Relaxed point defects in HfZr3C4 (Pm-3m)

Each is one defect in a periodic cell, named by the atoms that it adds and removes. Nearby atoms may have rearranged, and its site needn't be the most stable one. Unless it was free, the lattice is the bulk crystal's, which may come from another functional.

Sn in place of one Hf atom (C32Hf7SnZr24), relaxed in r2SCAN:
64
Lattice="9.3877 0 0 0 9.3877 0 0 0 9.3877" pbc="T T T"
Sn 0.003 0.002 0.001
C 2.4 0.002 0.002
Hf 4.697 0.002 0.001
C 6.996 0.002 0.002
C 0.004 2.398 0.002
Zr 2.353 2.351 0.001
C 4.698 2.355 0.001
Zr 7.043 2.351 0.001
Hf 0.004 4.695 0.001
C 2.357 4.696 0.001
Hf 4.698 4.696 0.002
C 7.039 4.696 0.001
C 0.004 6.995 0.002
Zr 2.353 7.041 0.001
C 4.698 7.037 0.001
Zr 7.042 7.041 0.001
C 2.347 2.345 2.345
C 7.049 2.345 2.344
Zr 4.698 2.35 2.349
Zr 2.352 4.696 2.349
C 4.697 4.696 2.349
Zr 7.044 4.696 2.349
C 2.347 7.047 2.344
Zr 4.698 7.042 2.349
C 7.049 7.047 2.344
C 0.004 0.002 2.397
Zr 2.353 0.002 2.35
C 4.698 0.002 2.354
Zr 7.043 0.002 2.35
Zr 0.004 2.351 2.35
C 0.004 4.696 2.354
Zr 0.004 7.041 2.35
Hf 0.004 0.002 4.695
C 2.357 0.002 4.695
Hf 4.698 0.002 4.695
C 7.039 0.002 4.695
C 4.697 2.35 4.695
C 0.004 2.355 4.695
Zr 2.352 2.35 4.695
Zr 7.044 2.35 4.695
Hf 0.004 4.696 4.695
C 2.352 4.696 4.695
Hf 4.698 4.696 4.695
C 7.044 4.696 4.695
C 0.004 7.037 4.695
Zr 2.352 7.042 4.695
C 4.698 7.042 4.695
Zr 7.044 7.042 4.695
C 0.004 0.002 6.994
Zr 2.353 0.002 7.04
C 4.698 0.002 7.036
Zr 7.043 0.002 7.04
C 2.347 2.345 7.046
C 7.049 2.345 7.046
Zr 0.004 2.351 7.04
Zr 4.698 2.35 7.041
C 0.004 4.696 7.037
Zr 2.352 4.696 7.041
C 4.698 4.696 7.041
Zr 7.044 4.696 7.041
Zr 0.004 7.041 7.04
C 2.347 7.047 7.046
Zr 4.698 7.042 7.041
C 7.049 7.047 7.046

Sn in place of one Zr atom (C32Hf8SnZr23), relaxed in r2SCAN:
64
Lattice="9.3877 0 0 0 9.3877 0 0 0 9.3877" pbc="T T T"
Hf 0.004 0.002 0.001
C 2.347 0.006 0.005
Hf 4.698 0.002 0.002
C 7.049 0.006 0.005
Zr 2.35 2.349 0.002
Zr 7.045 2.349 0.002
Hf 0.004 4.696 0.001
C 2.347 4.692 0.005
Hf 4.698 4.696 0.002
C 7.049 4.692 0.005
Zr 2.351 7.043 0.001
C 4.698 7.043 0.001
Zr 7.045 7.043 0.001
Zr 2.35 0.003 2.348
Zr 7.045 0.003 2.348
Sn 0.003 2.349 2.348
C 2.386 2.349 2.348
Zr 4.697 2.349 2.348
C 7.01 2.349 2.348
C 0.004 4.726 2.348
Zr 2.35 4.695 2.348
C 4.698 4.7 2.348
Zr 7.046 4.695 2.348
Zr 0.004 7.043 2.348
C 2.354 7.043 2.348
Zr 4.698 7.043 2.348
C 7.041 7.043 2.348
C 0.004 9.361 2.348
C 4.698 9.386 2.348
Hf 0.004 0.002 4.695
C 2.347 0.006 4.691
Hf 4.698 0.002 4.695
C 7.049 0.006 4.691
C 0.004 2.349 4.725
Zr 2.35 2.349 4.694
C 4.698 2.349 4.7
Zr 7.045 2.349 4.694
Hf 0.004 4.697 4.696
C 2.347 4.692 4.691
Hf 4.698 4.696 4.695
C 7.049 4.692 4.691
C 0.004 7.043 4.699
Zr 2.351 7.043 4.696
C 4.698 7.043 4.696
Zr 7.045 7.043 4.696
Zr 2.351 0.002 7.042
C 4.698 0.002 7.042
Zr 7.045 0.002 7.042
Zr 0.004 2.349 7.042
C 2.354 2.349 7.042
Zr 4.698 2.349 7.042
C 7.041 2.349 7.042
C 0.004 4.7 7.042
Zr 2.351 4.696 7.042
C 4.698 4.696 7.042
Zr 7.045 4.696 7.042
Zr 0.004 7.043 7.042
C 2.351 7.043 7.042
Zr 4.698 7.043 7.042
C 7.044 7.043 7.042
C 0.004 9.387 7.042
C 0.004 2.349 9.36
C 4.698 2.349 9.385
C 0.004 7.043 9.386

Sn in place of one C atom (C31Hf8SnZr24), relaxed in r2SCAN:
64
Lattice="9.3877 0 0 0 9.3877 0 0 0 9.3877" pbc="T T T"
Sn 2.347 0 0
Hf 4.916 0 0
C 7.041 0 0
Hf 9.166 0 0
C 4.721 2.373 0
Zr 7.041 2.389 0
C 9.361 2.373 0
Zr 2.347 2.561 0
C 2.347 4.694 0
Hf 4.739 4.694 0
C 7.041 4.694 0
Hf 9.343 4.694 0
Zr 2.347 6.827 0
C 4.721 7.015 0
Zr 7.041 6.999 0
C 9.361 7.015 0
C 4.721 0 2.373
Zr 7.041 0 2.389
C 9.361 0 2.373
C 2.347 2.37 2.37
Zr 4.699 2.351 2.351
C 7.041 2.357 2.357
Zr 9.383 2.351 2.351
Zr 2.347 4.694 2.389
C 4.703 4.694 2.356
Zr 7.041 4.694 2.36
C 9.379 4.694 2.356
C 2.347 7.017 2.37
Zr 4.699 7.036 2.351
C 7.041 7.031 2.357
Zr 9.383 7.036 2.351
Zr 2.347 0 2.561
C 2.347 0 4.694
Hf 4.739 0 4.694
C 7.041 0 4.694
Hf 9.343 0 4.694
Zr 2.347 2.389 4.694
C 4.703 2.356 4.694
Zr 7.041 2.36 4.694
C 9.379 2.356 4.694
C 2.347 4.694 4.694
Hf 4.707 4.694 4.694
C 7.041 4.694 4.694
Hf 9.375 4.694 4.694
Zr 2.347 6.999 4.694
C 4.703 7.032 4.694
Zr 7.041 7.028 4.694
C 9.379 7.032 4.694
Zr 2.347 0 6.827
C 4.721 0 7.015
Zr 7.041 0 6.999
C 9.361 0 7.015
C 2.347 2.37 7.017
Zr 4.699 2.351 7.036
C 7.041 2.357 7.031
Zr 9.383 2.351 7.036
Zr 2.347 4.694 6.999
C 4.703 4.694 7.032
Zr 7.041 4.694 7.028
C 9.379 4.694 7.032
C 2.347 7.017 7.017
Zr 4.699 7.036 7.036
C 7.041 7.031 7.031
Zr 9.383 7.036 7.036
